Relaxed structures: I4/mmm In(110) on Pnma IrSi(101)

5 cells of In(110) on 2 of IrSi(101), with [1-11] along [010]; the film is strained by +0.5% and −2.3% in the plane and +2.3% along its normal. The learned potential PET-MAD placed the film on the substrate, for up to three pairs of terminations. DFT then relaxed up to 6 Å on each side of the interface, with the rest of the substrate held and the rest of the film rigid, and the same atoms of each slab alone.

The interface (In25Ir24Si24), relaxed in r2SCAN+rVV10:
73
Lattice="3.2476 0 0 0 16.6799 0 0 0 35.84" pbc="T T F"
Si 0.804 4.07 6.62
Si 0.804 12.41 6.62
Si 0.807 0.392 7.051
Si 0.807 8.732 7.051
Ir 2.43 2.258 7.217
Ir 2.43 10.598 7.217
Ir 0.808 6.362 7.356
Ir 0.808 14.702 7.356
Ir 2.431 8.289 8.911
Ir 2.431 16.629 8.911
Ir 0.808 4.035 8.991
Ir 0.808 12.374 8.991
Si 2.433 5.847 9.055
Si 2.433 14.187 9.055
Si 2.435 2.252 9.638
Si 2.435 10.592 9.638
Si 0.809 0.346 10.633
Si 0.809 8.686 10.633
Si 0.814 5.109 11.155
Si 0.814 13.449 11.155
Ir 2.436 6.856 11.333
Ir 2.436 15.196 11.333
Ir 0.812 2.663 11.384
Ir 0.812 11.003 11.384
Ir 2.433 4.61 13.033
Ir 0.812 0.41 13.078
Ir 0.809 8.752 13.078
Ir 2.439 12.948 13.067
Si 2.435 2.171 13.257
Si 2.434 10.509 13.27
Si 2.428 6.929 13.768
Si 2.442 15.267 13.783
Si 0.806 5.026 14.746
Si 0.817 13.366 14.793
Si 0.811 1.453 15.318
Si 0.815 9.772 15.33
Ir 2.429 3.222 15.453
Ir 0.801 7.338 15.506
Ir 2.438 11.525 15.49
Ir 0.822 15.699 15.514
Ir 2.447 0.957 17.147
Ir 0.776 5.065 17.245
Ir 2.442 9.225 17.183
Si 2.413 6.826 17.297
Ir 0.82 13.415 17.261
Si 2.451 15.225 17.315
Si 2.399 3.313 17.824
Si 2.47 11.584 17.862
In 0.838 1.218 19.368
In 0.828 8.85 19.385
In 0.898 14.915 19.765
In 0.529 5.201 19.953
In 0.923 11.949 20.054
In 2.082 3.148 21.675
In 1.98 7.085 21.809
In 0.24 0.183 22.125
In 0.181 10.057 22.189
In 2.666 13.597 22.169
In 1.571 1.876 24.474
In 1.571 5.212 24.474
In 1.571 8.548 24.474
In 1.571 11.884 24.474
In 1.571 15.22 24.474
In 3.195 0.2 26.832
In 3.195 3.535 26.832
In 3.195 6.872 26.832
In 3.195 10.207 26.832
In 3.195 13.543 26.832
In 1.572 1.872 29.207
In 1.572 5.208 29.207
In 1.572 8.543 29.207
In 1.572 11.879 29.207
In 1.572 15.215 29.207

The strained slab of I4/mmm In(110) alone (In25), relaxed in r2SCAN+rVV10:
25
Lattice="3.2476 0 0 0 16.6799 0 0 0 23.04" pbc="T T F"
In 1.518 1.885 6.641
In 1.518 5.221 6.641
In 1.518 8.556 6.641
In 1.518 11.893 6.641
In 1.518 15.229 6.641
In 3.143 0.217 9.107
In 3.143 3.553 9.107
In 3.143 6.889 9.107
In 3.143 10.225 9.107
In 3.143 13.561 9.107
In 1.52 1.886 11.52
In 1.52 5.222 11.52
In 1.52 8.558 11.52
In 1.52 11.894 11.52
In 1.52 15.23 11.52
In 3.144 0.21 13.878
In 3.144 3.546 13.878
In 3.144 6.882 13.878
In 3.144 10.218 13.878
In 3.144 13.554 13.878
In 1.52 1.882 16.253
In 1.52 5.218 16.253
In 1.52 8.554 16.253
In 1.52 11.89 16.253
In 1.52 15.226 16.253
